Relaxed structures from a DFT study of an interstitial O2 molecule in amorphous Ga-Zn oxide (Ga:Zn = 1:1)

They can include metastable forms and reference structures, such as a clean host or a free molecule. Learned potentials proposed many of the starting structures, and made any amorphous part.

A periodic cell (Ga36O92Zn36, charge -2), relaxed in HSE06:
164
Lattice="12.7133 0 0 0 12.7133 0 0 0 12.7133" pbc="T T T"
Zn 2.676 12.162 0.011
Zn 3.654 9.037 0.12
O 2.886 1.481 0.176
Ga 4.447 6.042 0.348
Ga 6.902 9.26 0.3
O 9.645 3.581 0.389
O 8.1 10.655 0.372
O 5.246 9.877 0.636
O 12.59 9.082 0.66
Ga 1.385 2.336 0.809
O 2.971 5.009 0.779
O 0.367 6.429 0.786
O 5.983 12.517 0.768
Zn 12.409 12.3 1.048
Ga 7.816 12.381 0.971
Zn 4.99 1.65 1.066
O 7.047 2.518 1.069
O 10.807 11.258 1.286
O 0.049 1.343 1.522
Ga 6.291 4.104 1.537
O 2.986 7.998 1.619
O 7.538 8.093 1.559
Zn 9.39 8.247 1.726
O 3.074 11.161 1.667
Zn 9.501 4.813 1.839
Zn 1.158 7.89 1.787
Ga 4.966 11.297 1.886
O 5.172 6.373 2.083
O 10.286 6.561 2.122
O 4.772 3.342 2.23
Ga 11.82 9.815 2.235
O 1.694 3.166 2.416
O 0.23 11.17 2.647
O 8.444 12.653 2.636
O 4.41 0.324 2.696
Ga 3.177 4.169 2.712
O 7.56 4.864 2.689
Zn 6.981 6.75 2.748
Ga 3.848 7.255 3.028
O 10.126 9.487 3.069
Zn 10.02 11.693 3.12
O 6.108 10.748 3.237
Ga 1.951 11.297 3.181
O 5.588 0.884 3.319
O 12.606 8.273 3.256
Zn 0.769 1.617 3.394
O 9.885 3.852 3.485
Ga 11.468 6.803 3.489
O 2.873 5.804 3.605
O 12.492 5.312 3.732
Zn 7.027 12.328 3.878
O 1.859 0.188 4.035
Ga 8.192 3.77 4.229
O 2.062 9.722 4.192
O 4.543 8.38 4.269
Zn 6.329 9.2 4.289
Ga 11.463 3.959 4.384
Ga 5.074 2.233 4.461
O 3.599 3.283 4.512
O 7.603 7.643 4.467
O 12.268 2.375 4.694
O 6.791 2.735 4.72
Zn 9.507 8.579 4.714
Zn 1.388 5.668 4.79
O 10.635 12.222 4.836
Zn 0.499 8.933 5.098
O 10.802 7.222 5.151
Ga 3.527 9.601 5.246
Zn 10.818 1.257 5.487
Zn 2.876 0.344 5.612
O 9.202 2.456 5.7
O 8.225 4.966 5.686
O 3.766 11.313 5.719
O 7.207 12.394 5.825
Ga 7.459 6.604 5.997
O 4.71 1.215 6.053
O 0.948 7.167 6.077
Zn 7.528 1.573 6.198
Ga 2.914 3.374 6.202
O 1.448 4.424 6.228
O 11.2 4.526 6.197
O 6.234 9.657 6.226
O 9.5 9.774 6.174
Zn 11.106 10.998 6.229
Zn 5.384 11.944 6.471
Zn 11.756 6.377 6.618
O 0.043 10.059 6.565
Zn 7.952 10.815 6.606
O 2.006 1.799 6.693
Ga 9.528 3.966 6.703
O 5.674 6.659 6.737
Zn 0.164 3.064 6.807
O 3.5 8.576 6.854
O 11.39 1.936 7.3
O 4.321 3.84 7.343
Ga 5.341 8.471 7.281
Ga 2.18 7.4 7.423
O 8.307 7.09 7.506
Zn 5.072 2.061 7.839
Ga 4.88 5.461 7.949
Zn 9.153 8.731 7.869
O 6.954 2.144 7.954
O 10.874 11.875 8.049
Zn 1.026 10.418 8.152
O 9.012 4.103 8.432
O 3.136 6.094 8.405
O 5.168 11.417 8.387
Zn 2.08 1.446 8.54
O 8.129 10.317 8.484
O 11.757 6.308 8.599
Ga 10.895 0.897 8.671
O 2.03 11.977 8.734
O 1.321 8.337 8.754
O 1.152 3.554 8.909
Zn 7.871 5.755 8.869
O 10.757 8.933 8.928
O 5.629 8.766 9.067
O 3.973 1.236 9.185
Ga 8.174 2.622 9.197
Ga 12.265 7.945 9.266
Ga 6.508 10.442 9.261
O 9.171 1.063 9.42
O 5.991 5.592 9.423
Ga 10.934 10.68 9.412
Ga 3.765 12.067 9.353
Ga 2.424 4.713 9.564
Ga 10.781 5.394 9.937
O 12.708 10.618 9.972
O 12.041 1.059 10.064
O 9.163 6.237 10.142
Ga 0.176 2.731 10.29
O 11.255 3.637 10.262
Zn 0.732 12.462 10.417
O 1.721 1.55 10.512
O 3.741 3.789 10.453
Zn 5.724 7.383 10.483
O 6.947 11.758 10.519
Zn 2.27 7.655 10.682
Ga 8.628 12.476 10.651
O 7.607 3.175 10.83
O 1.698 5.837 10.838
O 9.972 11.26 10.834
Ga 3.486 1.984 11.025
O 12.625 8.162 11.036
Zn 5.707 3.819 11.055
O 3.867 11.98 11.171
Zn 8.856 7.572 11.366
O 7.141 8.363 11.411
O 2.341 9.348 11.503
Zn 5.634 12.688 11.56
O 5.205 1.903 11.71
O 11.257 5.835 11.695
O 4.214 7.267 11.713
Ga 0.601 9.864 11.706
Zn 11.257 3.968 12.248
O 8.556 0.696 12.274
O 0.572 3.536 12.253
O 0.82 11.679 12.254
Ga 8.271 2.549 12.457
Ga 11.779 7.392 12.513
Zn 9.932 10.372 12.545
O 5.893 4.96 12.642
Ga 1.394 5.251 12.571
O 10.115 8.379 12.562
